Relaxed surfaces of HS7Cd7Cl (P21/m)

Miller indices refer to the conventional cell with roughly a = 4.1 Å, b = 4.1 Å, c = 45.7 Å, beta = 90.0°. A slab's termination, or an adsorbate's site, needn't be the most stable one. Unless it was free, the lattice is the bulk crystal's, which may come from another functional.

A (001) slab (14 Cd, 2 Cl, 2 H and 14 S atoms), relaxed in r2SCAN+rVV10:
32
Lattice="4.1144 0 0 0 4.1143 0 0 0 57.5282" pbc="T T F"
H 2.277 1.029 6.715
S 1.033 1.029 7.231
Cd 1.266 3.086 8.72
S 3.311 3.086 10.196
Cd 3.293 1.029 11.672
S 1.237 1.029 13.147
Cd 1.239 3.086 14.622
S 3.296 3.086 16.096
Cd 3.296 1.029 17.571
S 1.239 1.029 19.045
Cd 1.239 3.086 20.52
S 3.296 3.086 21.994
Cd 3.297 1.029 23.469
S 1.24 1.029 24.942
Cd 1.24 3.086 26.401
Cl 3.297 3.086 27.8
Cl 1.24 1.029 29.728
Cd 3.297 1.029 31.127
S 3.298 3.086 32.586
Cd 1.241 3.086 34.059
S 1.241 1.029 35.534
Cd 3.299 1.029 37.008
S 3.299 3.086 38.483
Cd 1.242 3.086 39.957
S 1.242 1.029 41.432
Cd 3.299 1.029 42.906
S 3.301 3.086 44.381
Cd 1.245 3.086 45.856
S 1.227 1.029 47.333
Cd 3.272 1.029 48.809
S 3.504 3.086 50.297
H 2.26 3.086 50.814

A (001) slab (14 Cd, 2 Cl, 2 H and 14 S atoms), relaxed in r2SCAN+rVV10:
32
Lattice="4.1144 0 0 0 4.1143 0 0 0 57.35" pbc="T T F"
Cl 1.11 1.029 6.757
Cd 3.168 1.029 8.181
S 3.169 3.086 9.641
Cd 1.111 3.086 11.115
S 1.112 1.029 12.59
Cd 3.17 1.029 14.065
S 3.171 3.086 15.54
Cd 1.114 3.086 17.014
S 1.116 1.029 18.488
Cd 3.173 1.029 19.962
S 3.176 3.086 21.437
Cd 1.12 3.086 22.911
S 1.11 1.029 24.387
Cd 3.158 1.029 25.86
S 3.335 3.086 27.349
H 2.059 3.086 27.784
H 2.902 1.029 29.566
S 1.626 1.029 30.001
Cd 1.803 3.086 31.49
S 3.851 3.086 32.963
Cd 3.841 1.029 34.439
S 1.785 1.029 35.913
Cd 1.788 3.086 37.388
S 3.845 3.086 38.862
Cd 3.847 1.029 40.336
S 1.79 1.029 41.811
Cd 1.791 3.086 43.285
S 3.849 3.086 44.76
Cd 3.85 1.029 46.235
S 1.793 1.029 47.709
Cd 1.794 3.086 49.169
Cl 3.851 3.086 50.594

A (001) slab (28 Cd, 4 Cl, 4 H and 28 S atoms), relaxed in r2SCAN+rVV10 with the first 34 atoms held:
64
Lattice="4.1144 0 0 0 4.1143 0 0 0 102.4383" pbc="T T F"
Cl 3.298 3.086 27.794
Cl 1.24 1.029 29.734
Cd 3.297 1.029 31.116
S 3.297 3.086 32.556
Cd 1.239 3.086 34.007
S 1.239 1.029 35.455
Cd 3.296 1.029 36.904
S 3.296 3.086 38.352
Cd 1.238 3.086 39.8
S 1.238 1.029 41.248
Cd 3.295 1.029 42.697
S 3.296 3.086 44.145
Cd 1.24 3.086 45.594
S 1.237 1.029 47.045
Cd 3.291 1.029 48.497
S 3.4 3.086 49.967
H 2.108 3.086 50.338
H 2.853 1.029 52.1
S 1.562 1.029 52.471
Cd 1.67 3.086 53.942
S 3.724 3.086 55.393
Cd 3.721 1.029 56.845
S 1.665 1.029 58.293
Cd 1.666 3.086 59.742
S 3.723 3.086 61.19
Cd 3.723 1.029 62.638
S 1.665 1.029 64.086
Cd 1.665 3.086 65.534
S 3.722 3.086 66.983
Cd 3.722 1.029 68.432
S 1.665 1.029 69.882
Cd 1.664 3.086 71.322
Cl 3.721 3.086 72.704
Cl 1.663 1.029 74.644
H 2.277 1.029 6.716
S 1.032 1.029 7.229
Cd 1.267 3.086 8.716
S 3.31 3.086 10.192
Cd 3.293 1.029 11.669
S 1.238 1.029 13.143
Cd 1.241 3.086 14.617
S 3.298 3.086 16.091
Cd 3.298 1.029 17.565
S 1.24 1.029 19.039
Cd 1.241 3.086 20.513
S 3.298 3.086 21.987
Cd 3.298 1.029 23.46
S 1.241 1.029 24.933
Cd 1.241 3.086 26.392
Cd 3.72 1.029 76.047
S 3.72 3.086 77.505
Cd 1.663 3.086 78.978
S 1.663 1.029 80.451
Cd 3.721 1.029 81.925
S 3.721 3.086 83.399
Cd 1.664 3.086 84.873
S 1.663 1.029 86.347
Cd 3.721 1.029 87.821
S 3.723 3.086 89.295
Cd 1.668 3.086 90.77
S 1.652 1.029 92.246
Cd 3.694 1.029 93.722
S 3.929 3.086 95.209
H 2.684 3.086 95.722
